Relaxed structures: amorphous Si45Y35B20 oxynitride with 50% N

A learned potential made each cell by melting and quenching, and DFT then relaxed it at 0 K.

A cell of the glass, with its volume free (B8N29O29Si19Y15), relaxed in r2SCAN+rVV10:
100
Lattice="10.6827 0 0 0 10.6827 0 0 0 10.6827" pbc="T T T"
O 6.09 9.389 0.091
O 3.509 10.628 0.148
Y 9.873 4.807 0.208
O 5.254 7.071 0.273
B 1.502 8.492 0.437
N 6.813 1.391 0.477
O 2.729 7.865 0.621
O 8.198 3.556 0.685
O 9.548 6.811 0.78
B 1.064 2.958 1.255
O 4.608 4.875 1.26
Si 5.675 6.075 1.512
O 2.205 2.251 1.627
N 0.659 8.521 1.613
Y 4.396 8.979 1.665
O 7.192 5.912 1.878
O 0.566 0.213 1.963
N 0.118 3.644 2.029
B 10.591 9.698 2.188
Y 8.121 2.222 2.431
N 9.296 9.468 2.726
Y 3.463 3.862 2.833
O 5.109 7.097 2.768
Y 8.894 7.037 2.871
Si 1.527 7.646 2.916
N 2.086 5.944 3
O 4.496 1.858 3.071
N 7.102 0.425 3.312
Y 2.37 0.611 3.309
N 2.666 8.823 3.374
O 9.165 4.636 3.577
Si 10.588 3.588 3.708
Si 5.567 0.859 3.811
O 4.704 10.151 3.818
O 1.464 2.592 4.03
B 4.964 6.528 4.026
Si 8.178 9.987 3.975
N 7.095 3.464 4.108
O 4.698 5.209 4.142
O 9.73 2.193 4.156
B 7.899 4.623 4.171
N 0.237 7.26 4.157
Si 1.273 5.925 4.504
N 7.812 8.441 4.635
O 0.647 10.55 4.561
O 7.571 5.864 4.727
Si 10.301 0.988 5.158
N 0.56 4.457 5.17
B 6.804 2.864 5.343
O 3.308 3.318 5.332
N 5.209 7.262 5.279
N 5.796 1.675 5.392
Si 6.932 7.251 5.385
Y 3.569 9.002 5.367
N 8.914 0.047 5.514
Si 1.56 3.071 5.673
Y 10.339 8.793 5.683
O 2.207 6.31 5.84
N 3.262 0.71 5.889
Si 4.271 2.074 6.035
Y 4.104 5.363 6.289
N 0.672 1.671 6.378
N 7.423 3.085 6.607
Si 1.886 0.48 6.907
O 7.226 7.04 7.016
N 1.492 9.499 7.021
Y 7.374 0.872 7.111
O 9.893 7.292 7.311
O 1.903 3.615 7.361
N 4.454 2.963 7.536
Y 0.658 5.573 7.547
Si 8.546 6.618 7.962
Si 7.955 3.642 8.073
Si 2.95 2.707 8.339
N 9.002 4.998 8.254
O 2.059 7.046 8.327
N 4.792 5.747 8.421
Si 2.066 8.666 8.441
N 2.579 1.03 8.507
N 3.781 9.048 8.546
Si 4.975 4.111 8.802
O 5.403 0.494 8.932
N 8.469 2.184 8.945
Y 5.889 7.813 9.013
N 7.927 10.408 9.084
N 6.551 3.767 9.25
Si 3.874 10.601 9.228
O 8.075 7.438 9.279
B 8.872 0.815 9.403
N 3.279 3.674 9.694
O 1.281 5.19 9.795
N 1.083 9.041 9.852
B 1.802 3.914 10.022
Si 6.581 0.098 10.128
Y 3.301 6.138 10.122
O 9.899 0.488 10.2
Si 7.356 2.695 10.292
Y 9.454 8.774 10.444
N 0.857 2.973 10.459
Y 1.333 0.738 10.628

A cell of the glass, with its volume free (B9N29O29Si19Y14), relaxed in r2SCAN+rVV10:
100
Lattice="10.6198 0 0 0 10.6198 0 0 0 10.6198" pbc="T T T"
O 9.505 2.578 0.053
O 1.499 2.732 0.449
Y 9.847 4.683 0.672
Si 4.53 0.52 0.837
N 1.443 5.857 0.814
Y 8.42 8.421 0.784
O 7.498 0.786 0.909
Si 6.314 5.247 0.914
N 10.196 9.779 1.027
O 5.167 4.145 1.214
O 5.894 6.728 1.494
O 5.217 9.792 1.493
B 1.436 3.408 1.647
N 7.733 4.66 1.671
B 2.606 5.483 1.688
N 3.661 1.385 2.002
N 2.699 4.055 2.051
O 9.737 7.248 2.112
Y 1.389 8.028 2.086
O 0.331 3.776 2.345
Si 7.528 0.441 2.447
O 0.957 0.888 2.4
N 3.336 6.408 2.491
B 5.899 9.12 2.486
Si 10.3 10.45 2.555
N 7.29 9.383 2.73
Si 4.997 6.586 2.904
Si 2.491 0.626 3.022
O 9.029 0.851 3.094
Y 4.588 3.198 3.229
N 2.708 9.587 3.176
O 6.379 1.26 3.319
Si 7.594 4.924 3.364
N 5.211 8.208 3.459
N 10.49 9.261 3.736
N 5.958 5.397 3.803
Si 9.745 7.446 3.758
O 8.807 5.914 3.94
Y 1.87 4.884 4.001
N 0.739 6.827 4.161
Si 3.898 9.064 4.235
O 7.88 3.709 4.472
N 2.333 1.462 4.567
B 1.389 2.391 4.793
Si 5.792 0.909 4.902
Y 9.148 1.999 5.129
N 0.534 3.348 5.09
O 3.624 4.315 5.111
Y 6.926 8.751 5.098
N 4.731 10.251 5.098
O 5.276 2.402 5.223
O 3.215 7.872 5.211
N 9.049 7.969 5.306
Si 10.183 9.282 5.446
Si 1.686 7.381 5.496
N 7.233 0.541 5.766
Y 9.841 5.334 5.853
Y 6.058 4.327 5.965
N 10.18 0.209 6.14
O 1.622 5.956 6.319
N 0.892 8.579 6.404
Y 2.099 0.413 6.693
O 7.95 5.094 6.99
O 6.459 8.171 7.02
Y 2.9 4.472 7.205
N 9.576 3.325 7.263
Si 7.115 0.919 7.396
O 4.964 5.505 7.447
B 10.052 0.4 7.641
O 6.639 2.416 7.804
B 8.61 4.179 7.806
O 3.614 1.666 7.926
B 0.213 2.825 7.91
N 0.475 1.404 8.095
Si 0.815 8.515 8.132
O 5.804 10.569 8.177
N 8.538 0.534 8.277
O 1.187 3.737 8.258
O 2.365 9.187 8.323
Si 6.282 8.802 8.456
N 10.198 9.6 8.56
B 8.738 9.768 8.774
Si 4.929 6.191 8.939
O 0.958 7.058 8.901
Si 4.585 0.912 8.976
N 4.879 7.977 9.085
O 8.402 4.407 9.186
N 7.702 8.963 9.311
N 3.392 5.565 9.444
Si 3.487 8.877 9.538
B 7.777 5.635 9.603
N 6.326 5.55 9.804
Y 7.498 2.311 10.033
Si 2.077 6.496 10.027
N 3.75 10.435 10.045
O 8.642 6.449 10.209
N 5.19 1.752 10.326
Y 0.245 1.007 10.412
Y 3.538 3.381 10.588
O 2.628 7.994 10.599

A cell of the glass, with its volume free (B8N29O29Si19Y15), relaxed in r2SCAN+rVV10:
100
Lattice="10.6233 0 0 0 10.6233 0 0 0 10.6233" pbc="T T T"
N 5.526 4.092 0.077
N 7.422 2.528 0.437
N 0.957 5.328 0.435
O 3.566 5.736 0.634
Si 2.11 6.538 0.573
N 5.513 0.961 0.873
O 4.548 8.74 1.007
Si 8.536 3.679 1.129
Y 6.811 9.001 1.234
N 0.573 9.966 1.197
B 6.37 1.996 1.396
O 2.159 1.993 1.659
O 10.087 7.424 1.664
O 9.878 2.972 1.762
N 2.112 7.571 1.959
Si 0.587 8.488 2.004
O 7.778 4.693 2.125
Y 5.469 5.308 2.105
Y 1.445 4.016 2.212
O 6.629 7.097 2.194
Si 3.593 8.485 2.265
Y 4.083 1.262 2.607
N 6.048 2.501 2.725
Y 0.024 1.121 2.756
Y 8.569 6.574 2.928
O 8.363 8.931 2.967
O 3.461 4.456 3.153
N 3.145 9.85 3.266
O 4.241 7.476 3.427
O 6.122 10.2 3.374
O 0.282 5.587 3.844
N 0.749 8.896 3.777
Si 7.653 10.001 3.902
O 8.719 0.609 4.008
Si 6.511 3.234 4.142
B 1.925 9.955 4.058
N 0.838 2.928 4.201
Y 2.244 6.868 4.291
N 5.634 4.732 4.438
O 8.052 3.528 4.524
N 1.409 0.437 4.783
Si 3.863 4.149 4.84
B 10.466 8.72 4.783
N 3.7 2.314 4.856
Si 0.683 4.448 4.989
O 7.568 6.304 4.965
Y 4.894 9.065 4.966
Si 1.954 2.005 5.164
B 6.624 5.388 5.34
N 2.357 4.916 5.355
O 7.253 9.45 5.448
B 4.716 1.625 5.73
N 6.068 2.32 5.721
O 2.768 8.625 5.657
Y 8.369 1.885 5.792
N 9.7 8.399 5.798
N 10.449 4.62 6.442
N 4.512 0.425 6.466
N 4.696 7.201 6.536
Si 8.38 9.15 6.64
O 1.668 2.434 6.716
N 4.336 4.144 6.759
N 6.668 5.062 6.816
Y 8.822 6.177 6.8
Si 3.16 7.871 7.051
O 8.769 0.005 7.172
Si 5.92 3.414 7.159
Si 5.009 5.684 7.232
Y 0.364 0.675 7.424
N 9.481 2.485 7.548
B 10.17 3.684 7.538
N 1.777 7.019 7.504
Y 2.15 4.62 7.582
N 7.85 8.092 7.823
Si 3.787 0.084 7.926
O 3.769 9.044 8.121
O 2.285 0.504 8.236
N 6.487 2.785 8.625
O 0.184 4.219 8.761
N 4.543 5.956 8.823
Si 0.894 7.675 8.775
O 0.462 9.257 8.818
Y 5.67 7.987 8.898
N 9.972 6.84 9.133
Y 8.307 1.212 9.254
O 4.282 0.739 9.4
Si 8.59 8.027 9.437
O 3.016 3.729 9.527
N 10.594 1.067 9.709
O 6.22 10.073 9.681
B 6.409 3.23 10.012
Si 4.2 4.784 9.987
Si 10.325 5.292 9.956
O 1.948 7.617 10.021
Y 2.134 1.752 10.076
B 5.373 0.398 10.202
O 7.303 7.405 10.234
N 8.867 9.525 10.199
Si 10.471 10.095 10.274
O 8.955 4.628 10.471

A cell of the glass, with its volume free (B8N29O29Si19Y15), relaxed in r2SCAN+rVV10:
100
Lattice="10.7689 0 0 0 10.7689 0 0 0 10.7689" pbc="T T T"
O 1.098 1.335 0.109
O 4.908 0.899 0.19
O 10.217 9.934 0.151
N 6.958 2.699 0.348
Y 3.977 5.057 0.425
N 8.513 7.912 0.522
N 0.477 7.392 0.748
Si 7.242 9.112 0.706
N 7.497 0.054 0.836
Si 0.23 5.67 0.832
N 2.098 9.762 0.841
N 3.303 7.254 0.941
Si 0.669 10.719 0.865
Y 3.062 1.52 1.389
Si 1.938 8.132 1.439
O 1.561 5.042 1.598
N 9.513 5.536 1.804
O 5.49 5.822 1.787
Si 6.619 2.759 1.998
O 9.769 3.087 1.987
Si 8.841 7.145 2.083
B 8.991 4.218 2.2
B 6.942 10.767 2.173
O 4.988 3.239 2.301
N 0.216 0.354 2.473
N 6.984 9.324 2.487
N 7.595 4.099 2.601
N 6.507 1.18 2.878
Si 10.721 2.008 2.919
N 1.526 2.628 2.917
Si 6.629 5.514 2.904
O 9.754 8.107 3.003
Si 1.662 4.281 3.076
N 7.44 6.985 3.069
O 1.992 8.145 3.119
Y 3.897 6.899 3.226
O 3.806 0.472 3.277
B 6.628 8.208 3.37
N 3.178 4.682 3.738
Y 9.289 10.155 3.818
Si 4.615 3.839 3.851
Si 5.166 0.932 4.035
O 0.69 5.06 4.112
Y 1.905 10.267 4.147
N 5.49 8.177 4.226
O 9.798 1.83 4.273
N 5.678 5.149 4.25
N 4.97 2.468 4.821
Y 10.636 7.065 4.826
O 0.141 9.355 4.992
B 4.971 9.171 5.065
N 5.573 10.53 5.233
B 6.946 0.039 5.702
O 3.644 8.915 5.654
N 8.035 9.923 5.692
Y 2.131 4.815 5.934
Si 5.918 5.233 5.94
O 1.426 0.592 6.015
O 7.2 1.4 6.018
Y 9.434 3.131 6.072
Si 6.002 2.514 6.214
O 6.918 3.878 6.185
N 9.782 5.291 6.237
N 1.604 7.068 6.348
O 0.952 2.942 6.382
N 4.364 5.145 6.546
O 6.916 6.359 6.523
N 9.108 7.838 6.553
B 1.529 1.722 6.749
B 8.04 8.872 6.677
Si 8.56 6.252 6.929
Si 2.811 8.12 6.919
Y 0.069 9.477 7.202
O 5.229 2.478 7.573
N 7.106 8.871 7.792
O 2.139 1.716 7.995
O 3.857 7.347 7.984
O 2.137 9.156 7.996
Si 3.958 5.627 8.125
O 9.662 0.144 8.303
O 2.375 5.043 8.331
Y 0.159 6.18 8.301
B 9.542 1.382 8.467
N 9.583 2.703 8.477
O 4.638 10.138 8.474
N 8.51 5.791 8.595
Si 6.227 9.846 8.795
Y 4.099 1.463 8.899
O 6.758 0.636 9.127
Y 6.698 6.975 9.053
O 10.396 8.131 9.067
N 5.033 5.501 9.385
Y 1.214 3.078 9.516
Y 8.609 4.09 9.944
Y 3.633 8.755 9.96
N 10.766 4.855 10.164
N 6.042 8.876 10.288
O 3.173 3.021 10.51
Si 10.095 8.35 10.629
Si 6.544 1.126 10.68

A cell of the glass, with its volume free (B9N29O29Si19Y14), relaxed in r2SCAN+rVV10:
100
Lattice="10.6668 0 0 0 10.6668 0 0 0 10.6668" pbc="T T T"
B 5.771 7.667 0.081
N 9.358 6.242 0.42
Y 4.594 10.421 0.378
O 7.216 2.638 0.806
O 6.704 8.536 0.787
N 1.236 3.046 1.049
N 3.521 5.527 0.978
N 1.209 0.132 1.133
O 1.167 7.993 1.144
O 4.65 1.829 1.54
B 8.583 6.503 1.508
Y 0.817 5.499 1.846
O 7.618 5.491 1.778
Si 1.167 1.66 2.024
Si 6.098 2.533 1.978
Si 1.168 9.318 2.031
N 8.145 10.481 1.98
Si 7.568 8.822 2.139
B 3.769 6.326 2.161
O 4.627 9.629 2.444
N 8.605 7.547 2.521
Y 3.347 3.587 2.587
N 5.168 6.772 2.57
O 10.301 1.488 2.662
N 5.722 4.021 2.741
Si 6.382 5.563 2.902
Si 9.584 0.072 2.966
N 2.649 6.57 3.024
O 10.523 9.457 3.033
O 2.377 1.522 3.075
B 7.506 0.566 3.229
N 6.515 1.518 3.306
Si 5.121 8.312 3.297
O 2.238 9.265 3.273
O 1.477 4.143 3.471
O 6.67 8.832 3.583
O 9.978 5.629 3.722
Y 4.256 0.722 3.934
Si 8.732 6.645 4.038
Si 2.521 7.853 4.072
N 8.531 0.265 4.274
N 7.253 5.774 4.395
N 4.099 8.167 4.726
N 4.199 2.862 4.797
Y 6.372 3.438 4.991
Y 0.212 4.011 5.111
B 8.672 1.357 5.245
O 1.308 7.745 5.215
O 9.871 1.982 5.385
N 9.107 7.645 5.419
O 5.316 10.348 5.721
Si 10.58 8.349 5.784
O 1.676 2.48 5.942
N 7.501 1.482 6.029
Si 3.096 3.264 5.975
Si 4.758 8.896 6.14
Y 7.606 9.676 6.159
O 2.532 4.805 6.262
O 6.086 7.966 6.502
N 8.359 3.937 6.828
N 10.536 9.676 6.782
Y 7.468 6.174 6.878
Y 3.971 6.307 6.88
N 5.642 4.818 7.026
Y 0.354 1.291 7.22
O 2.664 0.617 7.326
Si 7.884 2.392 7.399
N 3.671 8.66 7.401
O 0.06 4.057 7.5
N 3.752 2.87 7.616
B 9.407 4.471 7.691
B 3.662 1.484 7.841
O 8.339 9.055 8.149
Si 5.256 3.635 8.156
Si 3.345 10.032 8.241
O 8.992 1.565 8.254
N 6.447 2.378 8.391
Si 9.952 9.086 8.357
N 4.557 0.662 8.612
N 9.014 5.512 8.588
Y 1.903 4.139 8.725
N 0.121 7.712 8.823
N 3.421 5.836 8.911
B 5.894 1.128 8.952
N 1.074 1.858 9.49
O 10.359 10.287 9.509
Si 10.134 6.353 9.597
N 2.475 9.887 9.659
O 5.092 3.996 9.781
O 6.509 0.387 9.914
Y 2.28 7.543 9.922
O 0.877 5.562 10.042
Si 1.191 0.239 10.081
Si 4.512 5.523 10.205
N 6.022 6.353 10.286
Y 8.537 1.114 10.413
Y 7.679 4.637 10.394
O 9.729 3.002 10.522
O 4.544 8.293 10.54
B 0.401 2.682 10.575

A cell of the glass, with its volume free (B8N29O29Si19Y15), relaxed in r2SCAN+rVV10:
100
Lattice="11.0248 0 0 0 11.0248 0 0 0 11.0248" pbc="T T T"
Si 7.335 7.081 0.009
O 1.441 1.847 0.117
Y 10.501 2.697 0.096
O 9.971 0.274 0.213
O 7.505 1.016 0.278
O 7.478 5.392 0.275
O 1.255 7.461 0.302
B 6.901 2.265 0.391
O 4.202 9.042 0.373
Y 2.749 10.824 0.495
Si 2.623 2.849 0.571
O 3.63 1.827 1.297
N 9.756 4.374 1.305
N 7.369 7.859 1.503
O 2.134 4.072 1.556
Si 8.109 4.537 1.583
N 7.131 3.085 1.68
O 4.123 5.824 1.753
O 0.731 10.156 1.764
Si 10.356 10.939 1.761
Y 5.14 7.817 1.923
N 10.084 7.053 2.143
Y 0.946 8.09 2.436
N 10.501 1.495 2.572
Si 8.479 7.235 2.619
O 3.569 10.439 2.55
Si 3.024 4.967 2.706
N 8.918 10.696 2.682
N 7.836 5.566 2.96
B 9.165 1.003 3.07
O 5.886 1.126 3.203
Si 6.859 2.417 3.274
Y 3.542 1.484 3.403
Y 10.56 5.006 3.4
N 1.865 5.989 3.502
N 3.868 3.864 3.645
O 5.471 9.06 3.739
Si 3.953 9.665 3.945
N 8.315 1.783 3.982
O 8.323 8.098 4.044
N 2.752 8.486 4.018
Si 0.276 1.839 4.058
Y 7.187 10.394 4.169
O 0.658 3.36 4.286
O 1.572 0.941 4.419
B 4.823 3.399 4.528
N 6.383 3.607 4.496
Si 7.422 5.125 4.598
O 10.767 9.038 4.581
Si 2.467 6.982 4.793
Si 9.383 8.518 5.248
N 3.863 10.803 5.213
O 10.25 1.381 5.293
B 8.927 1.863 5.284
N 8.969 4.945 5.28
N 4.403 2.233 5.398
N 6.491 6.185 5.518
B 5.193 6.325 5.496
B 4.827 0.779 5.573
N 3.88 6.456 5.602
Y 1.524 9.843 5.582
O 6.111 0.537 6.014
O 8.524 9.706 6.012
N 1.47 7.394 6.16
B 9.605 5.7 6.275
O 8.398 2.057 6.508
N 9.598 7.291 6.454
Y 2.224 2.017 6.676
Y 6.285 2.614 6.744
O 1.119 0.196 7.134
N 10.682 5.333 7.176
Si 0.157 7.002 7.208
Y 10.025 0.85 7.643
O 0.266 2.64 7.674
Y 2.985 6.495 7.672
N 2.17 4.34 7.802
N 4.382 2.521 8.058
Si 0.478 4.18 8.126
Y 7.83 8.763 8.128
Si 3.551 3.898 8.634
O 4.521 5.216 8.736
N 0.671 7.354 8.776
N 5.494 9.279 8.869
N 8.582 10.498 8.962
B 5.052 10.486 9.276
O 9.235 1.935 9.521
O 3.236 7.719 9.474
Si 4.767 2.11 9.705
O 0.092 4.394 9.718
N 4.47 0.471 9.892
O 8.499 7.376 9.926
Si 1.617 8.193 9.889
Si 4.701 8.285 10.036
O 1.676 9.769 9.988
Si 8.66 0.546 10.221
N 3.529 3.348 10.271
N 6.148 2.821 10.359
N 5.722 7.073 10.544
Y 10.414 6.262 10.837
Y 5.218 4.891 10.932
